Relaxed point defects in Sc3Ge4 (Cmcm)

Each is one defect in a periodic cell, named by the atoms that it adds and removes. Nearby atoms may have rearranged, and its site needn't be the most stable one. Unless it was free, the lattice is the bulk crystal's, which may come from another functional.

One interstitial B atom (BGe40Sc30), relaxed in r2SCAN with the lattice free:
71
Lattice="0 10.1061 -0.0328 -9.6258 -5.0531 0.0164 0 -0.0448 13.6852" pbc="T T T"
Ge -7.698 0.015 0.023
Ge -9.624 5.05 -0.008
Ge -5.772 5.05 -0.008
Sc -9.612 -1.683 1.338
Sc -5.784 -1.683 1.338
Sc -7.698 3.367 1.283
Sc -3.852 3.366 1.314
Sc -1.918 8.419 1.298
Ge -3.858 6.313 1.447
Ge -0.016 6.308 1.441
Ge -7.698 -3.812 1.511
Ge -5.754 1.255 1.458
Ge -1.913 1.26 1.464
Sc -7.698 0.563 3.342
Sc -3.807 0.554 3.333
Sc -1.963 5.607 3.317
Ge -7.698 -2.142 3.433
Sc -0.01 0.568 3.417
Ge -9.584 2.901 3.4
Ge -5.812 2.901 3.4
Ge -1.897 2.908 3.412
Sc -5.76 5.621 3.4
Ge -3.873 7.961 3.396
Ge -5.548 1.259 5.316
Ge -1.965 1.261 5.338
Ge -3.805 6.314 5.321
Ge -0.223 6.312 5.3
Ge -7.698 -3.808 5.351
Sc -7.698 3.376 5.496
Sc -3.82 3.416 5.488
Sc -1.95 8.469 5.472
Sc -9.595 -1.683 5.559
Sc -5.801 -1.683 5.559
Ge -7.698 0.484 6.168
Ge 0.001 0.021 6.772
Ge -5.771 5.075 6.755
Ge -3.842 -0.147 6.967
Ge -1.928 4.906 6.951
B -7.698 -0.768 7.755
Sc -3.846 6.636 8.149
Sc -7.698 -3.466 8.176
Sc -9.59 1.557 8.171
Sc -5.806 1.557 8.171
Sc -1.924 1.583 8.166
Ge -7.698 3.723 8.307
Ge -3.876 3.697 8.325
Ge -1.894 8.75 8.308
Ge -9.621 -1.339 8.385
Ge -5.775 -1.339 8.385
Ge -7.698 2.067 10.246
Sc -9.622 4.397 10.244
Sc -5.774 4.397 10.244
Ge -1.93 7.114 10.235
Ge -9.6 -2.993 10.281
Ge -5.796 -2.993 10.281
Sc -7.698 -0.633 10.343
Sc -3.831 -0.646 10.297
Ge -3.841 2.061 10.252
Sc -1.939 4.407 10.28
Ge -9.623 -1.33 12.22
Ge -5.773 -1.33 12.22
Ge -7.698 3.73 12.17
Ge -3.864 3.718 12.184
Ge -1.907 8.771 12.167
Sc -9.624 1.605 12.332
Sc -5.772 1.605 12.332
Sc -1.917 1.61 12.344
Sc -3.853 6.663 12.328
Sc -7.698 -3.446 12.389
Ge -3.843 -0.09 13.646
Ge -1.927 4.963 13.63
